Relaxed structures: Zn0.375Cd0.625Se/Zn0.5625Cd0.4375Se on InP(001)

Each layer is strained to the substrate's lattice, and an alloy is one quasirandom cell.

A superlattice of the two layers (Cd26Se48Zn22), relaxed in r2SCAN:
96
Lattice="8.3226 0 0 0 8.3226 0 0 0 35.419" pbc="T T T"
Zn 0.031 0.085 0.845
Cd 4.147 0.077 0.842
Cd 0.024 4.093 0.839
Cd 4.141 4.08 0.841
Se 1.971 0.134 2.333
Se 6.363 0.153 2.282
Se 6.243 4.031 2.421
Se 2.084 4.039 2.471
Cd 2.042 6.29 3.82
Cd 6.29 6.295 3.765
Zn 2.046 2.044 3.876
Zn 6.282 2.047 3.85
Se 4.171 1.954 5.16
Se 8.318 2.078 5.283
Se 4.181 6.348 5.32
Se 8.31 6.241 5.44
Zn 0 0.031 6.693
Zn 4.171 0.03 6.687
Cd 4.166 4.106 6.702
Zn 8.319 4.126 6.7
Se 2.085 0.013 8.019
Se 6.246 0.014 8.026
Se 1.961 4.162 8.154
Se 6.363 4.163 8.161
Cd 2.034 2.038 9.693
Cd 6.289 2.039 9.693
Cd 2.035 6.299 9.705
Cd 6.289 6.299 9.707
Se 4.163 2.078 11.216
Se 4.163 6.246 11.266
Se 8.321 1.961 11.351
Se 0 6.37 11.403
Zn 8.312 0.034 12.847
Cd 4.171 4.135 12.838
Cd 8.313 4.14 12.824
Cd 4.169 0.027 12.855
Se 1.959 0.107 14.303
Se 6.362 0.095 14.332
Se 2.076 4.057 14.423
Se 6.246 4.067 14.453
Zn 2.035 2.047 15.812
Zn 6.286 2.047 15.831
Cd 2.029 6.281 15.816
Cd 6.303 6.281 15.882
Se 4.153 1.961 17.1
Se 0.008 2.081 17.252
Se 4.139 6.344 17.363
Se 0.035 6.221 17.518
Zn 0.021 0.065 18.696
Zn 4.137 0.075 18.663
Zn 0.025 4.074 18.746
Cd 4.133 4.071 18.694
Se 6.23 0.047 19.961
Se 2.088 0.125 20.053
Se 6.337 4.134 20.138
Se 1.983 4.024 20.232
Zn 2.058 2.003 21.625
Cd 2.069 6.298 21.592
Cd 6.251 6.317 21.605
Cd 6.242 2.021 21.692
Se 0.126 1.951 23.122
Se 4.019 1.962 23.103
Se 0.002 6.352 23.223
Se 4.156 6.35 23.206
Zn 0.036 0.025 24.624
Zn 4.112 0.028 24.622
Cd 0.048 4.118 24.615
Cd 4.108 4.122 24.612
Se 6.244 0.119 25.909
Se 2.064 0 26.041
Se 6.239 4.042 26.141
Se 2.079 4.165 26.277
Zn 2.059 2.016 27.487
Zn 6.263 2.007 27.479
Zn 2.058 6.314 27.49
Cd 6.263 6.312 27.476
Se 4.161 1.949 28.785
Se 0.001 2.05 28.862
Se 4.044 6.358 28.901
Se 0.116 6.258 28.975
Zn 0.036 4.123 30.241
Zn 0.035 0.027 30.279
Zn 4.121 0.03 30.295
Cd 4.112 4.117 30.284
Se 6.245 8.308 31.546
Se 6.367 4.185 31.646
Se 2.07 0.107 31.681
Se 1.94 4.056 31.785
Zn 2.031 2.046 33.18
Cd 6.288 2.049 33.167
Cd 2.033 6.279 33.219
Cd 6.302 6.287 33.23
Se 4.054 2.083 34.552
Se 0.105 1.967 34.701
Se 4.167 6.236 34.759
Se 0.007 6.365 34.913
